Relaxed structures from a DFT study of an adlayer of atomic Si on Ru/Si-terminated CsCl-type RuSi(110)

They can include metastable forms and reference structures, such as a clean host or a free molecule. Learned potentials proposed many of the starting structures, and made any amorphous part.

A slab (Ru32Si33), relaxed in rev-vdW-DF2 with the first 32 atoms held:
65
Lattice="10.1525 0 0 -3.3842 9.5719 0 0 0 22.5" pbc="T T F"
Ru 0.846 1.196 6
Si 3.384 1.196 6
Ru 5.922 1.196 6
Si 8.46 1.196 6
Si 0 3.59 6
Ru 2.538 3.59 6
Si 5.076 3.59 6
Ru 7.614 3.59 6
Ru -0.846 5.982 6
Si 1.692 5.982 6
Ru 4.23 5.982 6
Si 6.768 5.982 6
Si -1.692 8.375 6
Ru 0.846 8.375 6
Si 3.384 8.375 6
Ru 5.922 8.375 6
Si 0 0 8.072
Ru 2.538 0 8.072
Si 5.076 0 8.072
Ru 7.614 0 8.072
Ru -0.846 2.393 8.072
Si 1.692 2.393 8.072
Ru 4.23 2.393 8.072
Si 6.768 2.393 8.072
Si -1.692 4.786 8.072
Ru 0.846 4.786 8.072
Si 3.384 4.786 8.072
Ru 5.922 4.786 8.072
Ru -2.538 7.179 8.072
Si 0 7.179 8.072
Ru 2.538 7.179 8.072
Si 5.076 7.179 8.072
Ru 0.873 1.177 10.125
Ru 5.894 1.217 10.126
Ru 2.566 3.571 10.125
Si 5.103 3.627 10.127
Ru 7.618 3.587 10.087
Ru -0.842 5.98 10.087
Ru 4.226 5.985 10.086
Si -1.719 8.338 10.127
Ru 0.818 8.396 10.126
Ru 5.919 8.378 10.086
Si 3.384 1.197 10.211
Si 8.46 1.196 10.184
Si -0.007 3.594 10.175
Si 1.692 5.982 10.184
Si 6.768 5.982 10.177
Si 3.391 8.37 10.175
Ru 9.296 2.401 12.123
Ru 0.835 4.793 12.124
Ru 5.915 4.777 12.114
Ru -2.532 7.187 12.114
Ru 2.549 7.171 12.123
Ru 4.241 9.563 12.123
Si 1.628 2.438 12.216
Ru 4.239 2.408 12.215
Si 1.756 9.526 12.216
Ru -0.858 9.558 12.215
Si 6.783 2.397 12.292
Si 3.382 4.801 12.293
Si 8.454 4.79 12.287
Si 0.001 7.163 12.292
Si 5.081 7.174 12.287
Si 6.753 9.567 12.293
Si 3.391 1.191 14.025

A slab (Ru32Si33), relaxed in rev-vdW-DF2 with the first 32 atoms held:
65
Lattice="10.1525 0 0 -3.3842 9.5719 0 0 0 22.5" pbc="T T F"
Ru 0.846 1.196 6
Si 3.384 1.196 6
Ru 5.922 1.196 6
Si 8.46 1.196 6
Si 0 3.59 6
Ru 2.538 3.59 6
Si 5.076 3.59 6
Ru 7.614 3.59 6
Ru -0.846 5.982 6
Si 1.692 5.982 6
Ru 4.23 5.982 6
Si 6.768 5.982 6
Si -1.692 8.375 6
Ru 0.846 8.375 6
Si 3.384 8.375 6
Ru 5.922 8.375 6
Si 0 0 8.072
Ru 2.538 0 8.072
Si 5.076 0 8.072
Ru 7.614 0 8.072
Ru -0.846 2.393 8.072
Si 1.692 2.393 8.072
Ru 4.23 2.393 8.072
Si 6.768 2.393 8.072
Si -1.692 4.786 8.072
Ru 0.846 4.786 8.072
Si 3.384 4.786 8.072
Ru 5.922 4.786 8.072
Ru -2.538 7.179 8.072
Si 0 7.179 8.072
Ru 2.538 7.179 8.072
Si 5.076 7.179 8.072
Ru 0.845 1.197 10.092
Ru 5.921 1.197 10.112
Ru 2.556 3.577 10.113
Ru 7.62 3.599 10.089
Ru -0.847 5.983 10.091
Ru 4.229 5.983 10.093
Ru 0.839 8.367 10.089
Ru 5.902 8.389 10.113
Si 3.377 1.201 10.195
Si 8.466 1.193 10.195
Si 0.006 3.592 10.177
Si 5.07 3.595 10.195
Si 1.692 5.976 10.178
Si 6.766 5.99 10.177
Si -1.7 8.375 10.176
Si 3.389 8.372 10.195
Ru -0.818 2.405 12.128
Ru 0.85 4.782 12.124
Ru 5.926 4.816 12.127
Ru 2.535 7.148 12.128
Ru 7.609 7.183 12.124
Ru -0.874 9.558 12.127
Ru 7.558 0.04 12.193
Ru 4.286 2.354 12.192
Si 6.864 2.53 12.169
Si 1.594 9.437 12.169
Si 1.742 2.409 12.272
Si 3.385 4.733 12.272
Si -1.67 4.821 12.302
Si -0.025 7.147 12.302
Si 5.072 7.232 12.271
Si 6.717 9.559 12.271
Si 5.922 1.197 13.945

A slab (Ru32Si36), relaxed in rev-vdW-DF2 with the first 32 atoms held:
68
Lattice="10.1525 0 0 -3.3842 9.5719 0 0 0 22.5" pbc="T T F"
Ru 0.846 1.196 6
Si 3.384 1.196 6
Ru 5.922 1.196 6
Si 8.46 1.196 6
Si 0 3.59 6
Ru 2.538 3.59 6
Si 5.076 3.59 6
Ru 7.614 3.59 6
Ru -0.846 5.982 6
Si 1.692 5.982 6
Ru 4.23 5.982 6
Si 6.768 5.982 6
Si -1.692 8.375 6
Ru 0.846 8.375 6
Si 3.384 8.375 6
Ru 5.922 8.375 6
Si 0 0 8.072
Ru 2.538 0 8.072
Si 5.076 0 8.072
Ru 7.614 0 8.072
Ru -0.846 2.393 8.072
Si 1.692 2.393 8.072
Ru 4.23 2.393 8.072
Si 6.768 2.393 8.072
Si -1.692 4.786 8.072
Ru 0.846 4.786 8.072
Si 3.384 4.786 8.072
Ru 5.922 4.786 8.072
Ru -2.538 7.179 8.072
Si 0 7.179 8.072
Ru 2.538 7.179 8.072
Si 5.076 7.179 8.072
Ru 0.846 1.196 10.114
Ru 2.528 3.597 10.098
Ru 7.612 3.586 10.119
Ru -0.846 5.982 10.081
Ru 4.23 5.982 10.113
Ru 0.849 8.379 10.118
Ru 5.932 8.368 10.098
Si 3.34 1.218 10.185
Ru 5.922 1.197 10.154
Si 8.505 1.174 10.185
Si 0.005 3.609 10.173
Si 5.041 3.623 10.187
Si 1.675 5.971 10.174
Si 6.785 5.994 10.174
Si 3.42 8.341 10.186
Si -1.697 8.356 10.173
Si 6.787 2.412 12.049
Si 1.675 9.552 12.049
Ru 0.805 4.815 12.133
Ru -2.498 7.15 12.132
Ru 2.526 0.038 12.191
Ru -0.834 2.355 12.191
Ru 4.089 2.493 12.22
Ru 5.883 4.785 12.191
Ru 2.578 7.18 12.191
Ru 4.372 9.472 12.219
Si 1.623 2.429 12.282
Si 8.425 4.735 12.302
Si 3.327 4.84 12.283
Si 5.133 7.125 12.283
Si 0.036 7.23 12.302
Si -3.315 9.536 12.282
Si 4.098 0.775 14.061
Si 7.748 1.617 14.062
Si 5.717 3.055 14.057
Si 2.745 8.91 14.059

A slab (Ru32Si36), relaxed in rev-vdW-DF2 with the first 32 atoms held:
68
Lattice="10.1525 0 0 -3.3842 9.5719 0 0 0 22.5" pbc="T T F"
Ru 0.846 1.196 6
Si 3.384 1.196 6
Ru 5.922 1.196 6
Si 8.46 1.196 6
Si 0 3.59 6
Ru 2.538 3.59 6
Si 5.076 3.59 6
Ru 7.614 3.59 6
Ru -0.846 5.982 6
Si 1.692 5.982 6
Ru 4.23 5.982 6
Si 6.768 5.982 6
Si -1.692 8.375 6
Ru 0.846 8.375 6
Si 3.384 8.375 6
Ru 5.922 8.375 6
Si 0 0 8.072
Ru 2.538 0 8.072
Si 5.076 0 8.072
Ru 7.614 0 8.072
Ru -0.846 2.393 8.072
Si 1.692 2.393 8.072
Ru 4.23 2.393 8.072
Si 6.768 2.393 8.072
Si -1.692 4.786 8.072
Ru 0.846 4.786 8.072
Si 3.384 4.786 8.072
Ru 5.922 4.786 8.072
Ru -2.538 7.179 8.072
Si 0 7.179 8.072
Ru 2.538 7.179 8.072
Si 5.076 7.179 8.072
Ru 0.847 1.198 10.102
Ru 5.918 1.191 10.127
Si 0.012 3.58 10.15
Ru 2.537 3.588 10.101
Ru 7.619 3.596 10.127
Ru -0.85 5.977 10.127
Ru 4.231 5.984 10.102
Ru 0.851 8.382 10.126
Ru 5.921 8.374 10.102
Si 3.371 1.205 10.15
Si 8.49 1.175 10.196
Si 5.046 3.611 10.195
Si 1.723 5.96 10.195
Si 6.755 5.991 10.15
Si -1.723 8.397 10.195
Si 3.397 8.366 10.15
Si 6.77 2.393 12.022
Si 0.001 7.181 12.019
Si 0 0 12.194
Ru 2.505 0.038 12.187
Ru -0.798 2.374 12.187
Ru 4.181 2.411 12.187
Ru 0.879 4.746 12.187
Si 3.384 4.786 12.196
Ru 5.888 4.824 12.187
Ru 2.585 7.159 12.187
Ru 7.566 7.196 12.187
Ru 4.263 9.532 12.187
Si 5.076 0 12.314
Si -1.691 4.787 12.315
Si 1.691 2.392 12.435
Si 5.076 7.179 12.435
Si 7.797 1.663 13.999
Si 5.736 3.12 13.998
Si 1.028 6.449 13.998
Si -1.029 7.904 13.999

A slab (Ru32Si36), relaxed in rev-vdW-DF2 with the first 32 atoms held:
68
Lattice="10.1525 0 0 -3.3842 9.5719 0 0 0 22.5" pbc="T T F"
Ru 0.846 1.196 6
Si 3.384 1.196 6
Ru 5.922 1.196 6
Si 8.46 1.196 6
Si 0 3.59 6
Ru 2.538 3.59 6
Si 5.076 3.59 6
Ru 7.614 3.59 6
Ru -0.846 5.982 6
Si 1.692 5.982 6
Ru 4.23 5.982 6
Si 6.768 5.982 6
Si -1.692 8.375 6
Ru 0.846 8.375 6
Si 3.384 8.375 6
Ru 5.922 8.375 6
Si 0 0 8.072
Ru 2.538 0 8.072
Si 5.076 0 8.072
Ru 7.614 0 8.072
Ru -0.846 2.393 8.072
Si 1.692 2.393 8.072
Ru 4.23 2.393 8.072
Si 6.768 2.393 8.072
Si -1.692 4.786 8.072
Ru 0.846 4.786 8.072
Si 3.384 4.786 8.072
Ru 5.922 4.786 8.072
Ru -2.538 7.179 8.072
Si 0 7.179 8.072
Ru 2.538 7.179 8.072
Si 5.076 7.179 8.072
Ru 0.836 1.217 10.099
Ru 5.949 1.178 10.148
Si 0.02 3.617 10.141
Ru 2.564 3.571 10.105
Ru 7.638 3.587 10.098
Ru -0.871 6 10.104
Si 1.673 5.955 10.141
Ru 4.207 5.985 10.099
Ru 0.856 8.355 10.098
Ru 5.897 8.393 10.147
Si 3.388 1.201 10.191
Si 8.477 1.22 10.172
Si 5.073 3.584 10.191
Si 6.772 5.988 10.19
Si -1.696 8.37 10.19
Si 3.368 8.352 10.172
Ru 2.538 0 12.109
Ru 0.847 4.785 12.088
Ru 5.922 4.786 12.109
Si 0.064 0.042 12.224
Ru 4.233 2.391 12.184
Ru 9.305 2.392 12.177
Si 6.786 2.469 12.222
Si 5.058 7.104 12.224
Ru -2.538 7.179 12.183
Ru 2.538 7.18 12.177
Si 1.627 9.53 12.222
Si 1.706 2.399 12.283
Si -1.691 4.801 12.283
Si 3.383 4.771 12.283
Si -0.014 7.173 12.283
Ru 4.232 9.571 12.256
Si 8.574 1.359 14.232
Si 3.269 8.214 14.231
Si 6.136 1.047 14.255
Si 5.71 8.526 14.258

A slab (Ru32Si38), relaxed in rev-vdW-DF2 with the first 32 atoms held:
70
Lattice="10.1525 0 0 -3.3842 9.5719 0 0 0 22.5" pbc="T T F"
Ru 0.846 1.196 6
Si 3.384 1.196 6
Ru 5.922 1.196 6
Si 8.46 1.196 6
Si 0 3.59 6
Ru 2.538 3.59 6
Si 5.076 3.59 6
Ru 7.614 3.59 6
Ru -0.846 5.982 6
Si 1.692 5.982 6
Ru 4.23 5.982 6
Si 6.768 5.982 6
Si -1.692 8.375 6
Ru 0.846 8.375 6
Si 3.384 8.375 6
Ru 5.922 8.375 6
Si 0 0 8.072
Ru 2.538 0 8.072
Si 5.076 0 8.072
Ru 7.614 0 8.072
Ru -0.846 2.393 8.072
Si 1.692 2.393 8.072
Ru 4.23 2.393 8.072
Si 6.768 2.393 8.072
Si -1.692 4.786 8.072
Ru 0.846 4.786 8.072
Si 3.384 4.786 8.072
Ru 5.922 4.786 8.072
Ru -2.538 7.179 8.072
Si 0 7.179 8.072
Ru 2.538 7.179 8.072
Si 5.076 7.179 8.072
Ru 0.846 1.197 10.088
Ru 5.904 1.2 10.119
Si 8.479 1.236 10.133
Ru 2.54 3.584 10.126
Ru 7.599 3.597 10.097
Ru -0.826 5.978 10.138
Ru 4.236 5.957 10.122
Si -1.715 8.404 10.149
Ru 5.919 8.37 10.091
Si 3.366 1.205 10.207
Si 0.003 3.587 10.171
Si 5.073 3.566 10.2
Si 6.775 5.936 10.169
Si 1.714 5.953 10.21
Ru 0.845 8.377 10.172
Si 3.385 8.384 10.167
Ru 7.636 0.049 12.123
Ru 9.295 2.419 12.106
Si 5.088 7.149 12.069
Si -0.054 7.204 12.133
Ru 2.386 0.039 12.215
Si 5.149 0 12.211
Ru 4.169 2.332 12.228
Ru 5.971 4.744 12.216
Si -1.642 4.779 12.238
Ru 0.923 4.791 12.227
Ru 2.637 7.182 12.231
Ru 7.566 7.165 12.163
Si 10.102 0.004 12.253
Si 1.637 2.424 12.263
Si 6.737 2.37 12.329
Si 3.449 4.735 12.309
Si 4.362 8.199 14.125
Si 3.813 0.633 14.205
Si 0.83 6.311 14.19
Si 6.232 6.449 14.175
Si -1.172 7.915 14.2
Si 2.043 8.307 14.457

A slab (Ru32Si38), relaxed in rev-vdW-DF2 with the first 32 atoms held:
70
Lattice="10.1525 0 0 -3.3842 9.5719 0 0 0 22.5" pbc="T T F"
Ru 0.846 1.196 6
Si 3.384 1.196 6
Ru 5.922 1.196 6
Si 8.46 1.196 6
Si 0 3.59 6
Ru 2.538 3.59 6
Si 5.076 3.59 6
Ru 7.614 3.59 6
Ru -0.846 5.982 6
Si 1.692 5.982 6
Ru 4.23 5.982 6
Si 6.768 5.982 6
Si -1.692 8.375 6
Ru 0.846 8.375 6
Si 3.384 8.375 6
Ru 5.922 8.375 6
Si 0 0 8.072
Ru 2.538 0 8.072
Si 5.076 0 8.072
Ru 7.614 0 8.072
Ru -0.846 2.393 8.072
Si 1.692 2.393 8.072
Ru 4.23 2.393 8.072
Si 6.768 2.393 8.072
Si -1.692 4.786 8.072
Ru 0.846 4.786 8.072
Si 3.384 4.786 8.072
Ru 5.922 4.786 8.072
Ru -2.538 7.179 8.072
Si 0 7.179 8.072
Ru 2.538 7.179 8.072
Si 5.076 7.179 8.072
Ru 0.852 1.193 10.092
Ru 5.928 1.193 10.092
Ru 2.521 3.599 10.1
Si 5.07 3.568 10.148
Ru 7.599 3.599 10.1
Ru -0.847 5.974 10.134
Ru 4.231 5.971 10.133
Ru 0.844 8.368 10.135
Ru 5.921 8.366 10.137
Si 3.395 1.222 10.158
Si 8.471 1.222 10.159
Si -0.005 3.569 10.151
Si 1.713 5.959 10.184
Si 6.789 5.96 10.184
Si -1.717 8.41 10.184
Si 3.359 8.409 10.184
Ru -0.838 2.418 12.107
Ru 4.236 2.42 12.105
Si 0.025 7.133 12.087
Si 5.098 7.128 12.092
Ru 2.511 0.024 12.158
Ru 7.588 0.02 12.158
Ru 0.916 4.769 12.205
Ru 5.995 4.766 12.202
Ru -2.488 7.183 12.243
Ru 2.591 7.178 12.235
Si 1.696 2.38 12.277
Si 6.772 2.376 12.273
Si -1.63 4.779 12.274
Si 3.445 4.779 12.274
Si 5.022 0.059 12.385
Si 10.101 0.055 12.367
Si -0.639 8.155 14.136
Si 4.485 8.176 14.148
Si 1.075 6.21 14.193
Si 6.153 6.174 14.193
Si 2.178 8.32 14.544
Si 7.212 8.287 14.566

A slab (Ru32Si38), relaxed in rev-vdW-DF2 with the first 32 atoms held:
70
Lattice="10.1525 0 0 -3.3842 9.5719 0 0 0 22.5" pbc="T T F"
Ru 0.846 1.196 6
Si 3.384 1.196 6
Ru 5.922 1.196 6
Si 8.46 1.196 6
Si 0 3.59 6
Ru 2.538 3.59 6
Si 5.076 3.59 6
Ru 7.614 3.59 6
Ru -0.846 5.982 6
Si 1.692 5.982 6
Ru 4.23 5.982 6
Si 6.768 5.982 6
Si -1.692 8.375 6
Ru 0.846 8.375 6
Si 3.384 8.375 6
Ru 5.922 8.375 6
Si 0 0 8.072
Ru 2.538 0 8.072
Si 5.076 0 8.072
Ru 7.614 0 8.072
Ru -0.846 2.393 8.072
Si 1.692 2.393 8.072
Ru 4.23 2.393 8.072
Si 6.768 2.393 8.072
Si -1.692 4.786 8.072
Ru 0.846 4.786 8.072
Si 3.384 4.786 8.072
Ru 5.922 4.786 8.072
Ru -2.538 7.179 8.072
Si 0 7.179 8.072
Ru 2.538 7.179 8.072
Si 5.076 7.179 8.072
Ru 0.848 1.199 10.129
Ru 5.901 1.211 10.1
Ru 2.537 3.587 10.128
Ru 7.639 3.574 10.098
Ru -0.825 5.967 10.1
Ru 4.23 5.982 10.136
Ru 0.823 8.393 10.098
Ru 5.922 8.375 10.139
Si 3.382 1.199 10.193
Si 8.437 1.218 10.185
Si 0.003 3.589 10.193
Si 5.099 3.568 10.184
Si 1.664 5.997 10.183
Si 6.809 5.953 10.156
Si -1.664 8.36 10.185
Si 3.343 8.404 10.156
Si 0.005 0.007 12.086
Si 3.381 4.782 12.094
Si 5.074 7.177 12.08
Ru 7.481 0.053 12.19
Ru 4.258 2.422 12.204
Si 6.768 2.393 12.241
Ru 9.279 2.365 12.207
Ru 6.052 4.732 12.181
Ru 0.865 4.822 12.205
Ru -2.444 7.071 12.19
Si 0.001 7.178 12.242
Ru 2.444 7.282 12.179
Ru -0.863 9.536 12.207
Si 5.007 0.047 12.335
Si 1.691 2.391 12.316
Si -1.624 4.736 12.335
Si 9.04 0.596 14.114
Si 4.504 4.197 14.124
Si 2.458 5.648 14.125
Si 6.098 6.447 14.124
Si 4.044 7.899 14.124
Si -2.451 8.723 14.114

A slab (Ru32Si38), relaxed in rev-vdW-DF2 with the first 32 atoms held:
70
Lattice="10.1525 0 0 -3.3842 9.5719 0 0 0 22.5" pbc="T T F"
Ru 0.846 1.196 6
Si 3.384 1.196 6
Ru 5.922 1.196 6
Si 8.46 1.196 6
Si 0 3.59 6
Ru 2.538 3.59 6
Si 5.076 3.59 6
Ru 7.614 3.59 6
Ru -0.846 5.982 6
Si 1.692 5.982 6
Ru 4.23 5.982 6
Si 6.768 5.982 6
Si -1.692 8.375 6
Ru 0.846 8.375 6
Si 3.384 8.375 6
Ru 5.922 8.375 6
Si 0 0 8.072
Ru 2.538 0 8.072
Si 5.076 0 8.072
Ru 7.614 0 8.072
Ru -0.846 2.393 8.072
Si 1.692 2.393 8.072
Ru 4.23 2.393 8.072
Si 6.768 2.393 8.072
Si -1.692 4.786 8.072
Ru 0.846 4.786 8.072
Si 3.384 4.786 8.072
Ru 5.922 4.786 8.072
Ru -2.538 7.179 8.072
Si 0 7.179 8.072
Ru 2.538 7.179 8.072
Si 5.076 7.179 8.072
Ru 0.84 1.197 10.122
Ru 5.894 1.193 10.06
Ru 2.52 3.613 10.118
Ru 7.647 3.581 10.115
Ru -0.804 5.952 10.127
Ru 4.229 5.987 10.13
Ru 0.832 8.371 10.111
Ru 5.901 8.388 10.133
Si 3.392 1.207 10.179
Si 8.399 1.206 10.161
Si 0.016 3.579 10.198
Si 5.084 3.561 10.186
Si 6.783 5.948 10.162
Si 1.703 5.995 10.154
Si -1.654 8.372 10.171
Si 3.341 8.398 10.181
Ru 4.216 2.419 12.138
Ru -2.446 7.136 12.142
Si 5.086 7.157 12.075
Si -3.35 9.568 12.109
Ru 7.489 0.119 12.167
Ru -0.813 2.333 12.241
Ru 0.869 4.732 12.231
Ru 5.966 4.759 12.185
Si 8.442 4.781 12.176
Ru 2.506 7.237 12.19
Ru -0.84 9.514 12.208
Si 5.028 0.067 12.265
Si 1.738 2.327 12.263
Si 3.404 4.825 12.278
Si 0.041 7.139 12.261
Si 6.669 2.434 12.732
Si -0.123 3.793 14.136
Si 6.199 6.522 14.105
Si 4.043 7.88 14.086
Si 8.966 0.26 14.205
Si -2.382 8.626 14.208
Si 8.166 2.429 14.673

A slab (Ru32Si40), relaxed in rev-vdW-DF2 with the first 32 atoms held:
72
Lattice="10.1525 0 0 -3.3842 9.5719 0 0 0 22.5" pbc="T T F"
Ru 0.846 1.196 6
Si 3.384 1.196 6
Ru 5.922 1.196 6
Si 8.46 1.196 6
Si 0 3.59 6
Ru 2.538 3.59 6
Si 5.076 3.59 6
Ru 7.614 3.59 6
Ru -0.846 5.982 6
Si 1.692 5.982 6
Ru 4.23 5.982 6
Si 6.768 5.982 6
Si -1.692 8.375 6
Ru 0.846 8.375 6
Si 3.384 8.375 6
Ru 5.922 8.375 6
Si 0 0 8.072
Ru 2.538 0 8.072
Si 5.076 0 8.072
Ru 7.614 0 8.072
Ru -0.846 2.393 8.072
Si 1.692 2.393 8.072
Ru 4.23 2.393 8.072
Si 6.768 2.393 8.072
Si -1.692 4.786 8.072
Ru 0.846 4.786 8.072
Si 3.384 4.786 8.072
Ru 5.922 4.786 8.072
Ru -2.538 7.179 8.072
Si 0 7.179 8.072
Ru 2.538 7.179 8.072
Si 5.076 7.179 8.072
Ru 0.857 1.197 10.129
Ru 5.917 1.191 10.131
Ru 2.537 3.589 10.127
Ru 7.617 3.58 10.119
Ru -0.831 5.97 10.135
Ru 4.209 5.995 10.121
Si 6.778 5.985 10.114
Ru 0.841 8.38 10.119
Ru 5.921 8.377 10.116
Si 3.392 1.205 10.183
Si 8.454 1.19 10.17
Si 0.013 3.586 10.2
Si 5.043 3.564 10.167
Si 1.689 5.977 10.199
Si -1.655 8.398 10.174
Si 3.349 8.358 10.184
Ru 5.9 4.801 12.118
Si 5.132 7.142 12.143
Si 10.133 0.018 12.158
Ru 9.3 2.347 12.185
Si 6.795 2.365 12.205
Ru 4.266 2.461 12.222
Ru 0.827 4.703 12.232
Si 3.317 4.818 12.239
Si 8.392 4.819 12.181
Ru -2.502 7.202 12.161
Si 0.05 7.161 12.234
Ru 2.517 7.236 12.222
Ru -0.85 9.548 12.211
Ru 4.195 9.552 12.188
Si 5.034 0.043 12.306
Si 1.737 2.365 12.302
Si 5.619 3.325 14.228
Si 3.975 7.755 14.25
Si -2.196 8.808 14.212
Si -0.546 4.417 14.316
Si 5.717 5.845 14.339
Si 8.845 0.187 14.376
Si 8.115 2.515 14.446
Si -2.141 6.372 14.475

A slab (Ru32Si40), relaxed in rev-vdW-DF2 with the first 32 atoms held:
72
Lattice="10.1525 0 0 -3.3842 9.5719 0 0 0 22.5" pbc="T T F"
Ru 0.846 1.196 6
Si 3.384 1.196 6
Ru 5.922 1.196 6
Si 8.46 1.196 6
Si 0 3.59 6
Ru 2.538 3.59 6
Si 5.076 3.59 6
Ru 7.614 3.59 6
Ru -0.846 5.982 6
Si 1.692 5.982 6
Ru 4.23 5.982 6
Si 6.768 5.982 6
Si -1.692 8.375 6
Ru 0.846 8.375 6
Si 3.384 8.375 6
Ru 5.922 8.375 6
Si 0 0 8.072
Ru 2.538 0 8.072
Si 5.076 0 8.072
Ru 7.614 0 8.072
Ru -0.846 2.393 8.072
Si 1.692 2.393 8.072
Ru 4.23 2.393 8.072
Si 6.768 2.393 8.072
Si -1.692 4.786 8.072
Ru 0.846 4.786 8.072
Si 3.384 4.786 8.072
Ru 5.922 4.786 8.072
Ru -2.538 7.179 8.072
Si 0 7.179 8.072
Ru 2.538 7.179 8.072
Si 5.076 7.179 8.072
Ru 0.843 1.208 10.12
Ru 5.919 1.209 10.121
Ru 2.538 3.59 10.127
Ru 7.615 3.59 10.127
Ru -0.843 5.97 10.121
Ru 4.233 5.97 10.121
Si -1.692 8.375 10.146
Ru 0.846 8.375 10.117
Si 3.384 8.376 10.146
Ru 5.922 8.375 10.117
Si 3.393 1.227 10.17
Si 8.47 1.227 10.17
Si 0 3.589 10.195
Si 5.077 3.59 10.195
Si 1.683 5.952 10.17
Si 6.76 5.952 10.17
Si 0.061 0.006 12.148
Si 5.137 0.006 12.148
Si -0.061 7.172 12.146
Si 5.017 7.172 12.145
Ru 2.532 0.034 12.158
Ru 7.607 0.034 12.159
Ru 4.181 2.378 12.211
Ru 9.258 2.377 12.211
Ru 0.896 4.801 12.212
Ru 5.973 4.801 12.212
Ru 2.545 7.146 12.16
Ru 7.62 7.147 12.159
Si 1.649 2.412 12.282
Si 6.725 2.411 12.282
Si -1.648 4.766 12.282
Si 3.429 4.768 12.282
Si 4.076 0.826 14.265
Si 9.153 0.824 14.265
Si 0.998 6.352 14.264
Si 6.074 6.351 14.265
Si 4.53 8.349 14.323
Si -2.843 8.397 14.328
Si -0.545 8.35 14.324
Si 2.233 8.398 14.327

A slab (Ru32Si40), relaxed in rev-vdW-DF2 with the first 32 atoms held:
72
Lattice="10.1525 0 0 -3.3842 9.5719 0 0 0 22.5" pbc="T T F"
Ru 0.846 1.196 6
Si 3.384 1.196 6
Ru 5.922 1.196 6
Si 8.46 1.196 6
Si 0 3.59 6
Ru 2.538 3.59 6
Si 5.076 3.59 6
Ru 7.614 3.59 6
Ru -0.846 5.982 6
Si 1.692 5.982 6
Ru 4.23 5.982 6
Si 6.768 5.982 6
Si -1.692 8.375 6
Ru 0.846 8.375 6
Si 3.384 8.375 6
Ru 5.922 8.375 6
Si 0 0 8.072
Ru 2.538 0 8.072
Si 5.076 0 8.072
Ru 7.614 0 8.072
Ru -0.846 2.393 8.072
Si 1.692 2.393 8.072
Ru 4.23 2.393 8.072
Si 6.768 2.393 8.072
Si -1.692 4.786 8.072
Ru 0.846 4.786 8.072
Si 3.384 4.786 8.072
Ru 5.922 4.786 8.072
Ru -2.538 7.179 8.072
Si 0 7.179 8.072
Ru 2.538 7.179 8.072
Si 5.076 7.179 8.072
Ru 5.93 1.194 10.114
Ru 7.605 3.59 10.114
Ru -0.857 5.969 10.105
Ru 4.232 5.987 10.118
Ru 0.855 8.388 10.105
Ru 5.921 8.371 10.118
Ru 0.841 1.195 10.167
Si 3.399 1.173 10.178
Si 8.457 1.203 10.182
Si -0.016 3.612 10.178
Ru 2.543 3.591 10.166
Si 5.077 3.583 10.182
Si 6.734 5.949 10.164
Si 1.719 6.001 10.163
Si -1.72 8.358 10.161
Si 3.419 8.408 10.165
Si -0.001 7.179 12.026
Si 1.692 2.394 12.103
Ru 7.685 0.096 12.195
Ru 4.291 2.271 12.227
Ru 9.245 2.513 12.226
Ru 5.851 4.688 12.196
Ru 0.855 4.908 12.226
Si 3.364 4.861 12.248
Ru 7.568 7.127 12.161
Ru 2.584 7.23 12.161
Ru -0.856 9.449 12.227
Si 6.787 9.499 12.247
Si 6.768 2.393 12.262
Si 8.404 4.803 12.269
Si 5.075 7.178 12.313
Si 1.747 9.555 12.269
Si 2.892 1.871 14.184
Si 0.491 2.912 14.185
Si 1.194 6.797 14.165
Si -1.197 7.558 14.166
Si 9.075 0.886 14.319
Si 4.461 3.898 14.317
Si 1.33 0.14 14.483
Si 2.053 4.644 14.483

A slab (Ru32Si40), relaxed in rev-vdW-DF2 with the first 32 atoms held:
72
Lattice="10.1525 0 0 -3.3842 9.5719 0 0 0 22.5" pbc="T T F"
Ru 0.846 1.196 6
Si 3.384 1.196 6
Ru 5.922 1.196 6
Si 8.46 1.196 6
Si 0 3.59 6
Ru 2.538 3.59 6
Si 5.076 3.59 6
Ru 7.614 3.59 6
Ru -0.846 5.982 6
Si 1.692 5.982 6
Ru 4.23 5.982 6
Si 6.768 5.982 6
Si -1.692 8.375 6
Ru 0.846 8.375 6
Si 3.384 8.375 6
Ru 5.922 8.375 6
Si 0 0 8.072
Ru 2.538 0 8.072
Si 5.076 0 8.072
Ru 7.614 0 8.072
Ru -0.846 2.393 8.072
Si 1.692 2.393 8.072
Ru 4.23 2.393 8.072
Si 6.768 2.393 8.072
Si -1.692 4.786 8.072
Ru 0.846 4.786 8.072
Si 3.384 4.786 8.072
Ru 5.922 4.786 8.072
Ru -2.538 7.179 8.072
Si 0 7.179 8.072
Ru 2.538 7.179 8.072
Si 5.076 7.179 8.072
Ru 0.851 1.202 10.119
Ru 2.542 3.609 10.118
Ru 7.62 3.576 10.15
Ru -0.868 5.99 10.118
Ru 4.229 5.983 10.138
Si -1.72 8.338 10.145
Ru 0.849 8.37 10.106
Ru 5.925 8.371 10.1
Si 3.368 1.192 10.177
Ru 5.918 1.189 10.157
Si 8.488 1.182 10.158
Si 0.03 3.607 10.15
Si 5.049 3.596 10.194
Si 1.719 6.035 10.159
Si 6.745 5.994 10.191
Si 3.387 8.366 10.185
Si 6.792 2.373 12.117
Si 8.455 4.767 12.105
Ru 0.856 4.852 12.138
Ru -0.861 9.497 12.131
Si 5.007 0.006 12.241
Ru -0.736 2.385 12.237
Ru 4.137 2.35 12.217
Si 1.696 2.51 12.211
Ru 7.53 7.114 12.207
Ru 2.591 7.275 12.211
Si -3.345 9.524 12.234
Ru 4.344 9.553 12.192
Si 3.345 4.83 12.314
Ru 5.829 4.763 12.257
Si -0.018 7.191 12.281
Si 5.063 7.151 12.281
Si -0.456 4.29 14.118
Si 2.366 1.187 14.183
Si 7.827 1.449 14.187
Si 7.477 5.517 14.237
Si 6.096 3.3 14.295
Si 2.906 8.926 14.276
Si 4.709 1.333 14.476
Si -0.011 2.048 14.648
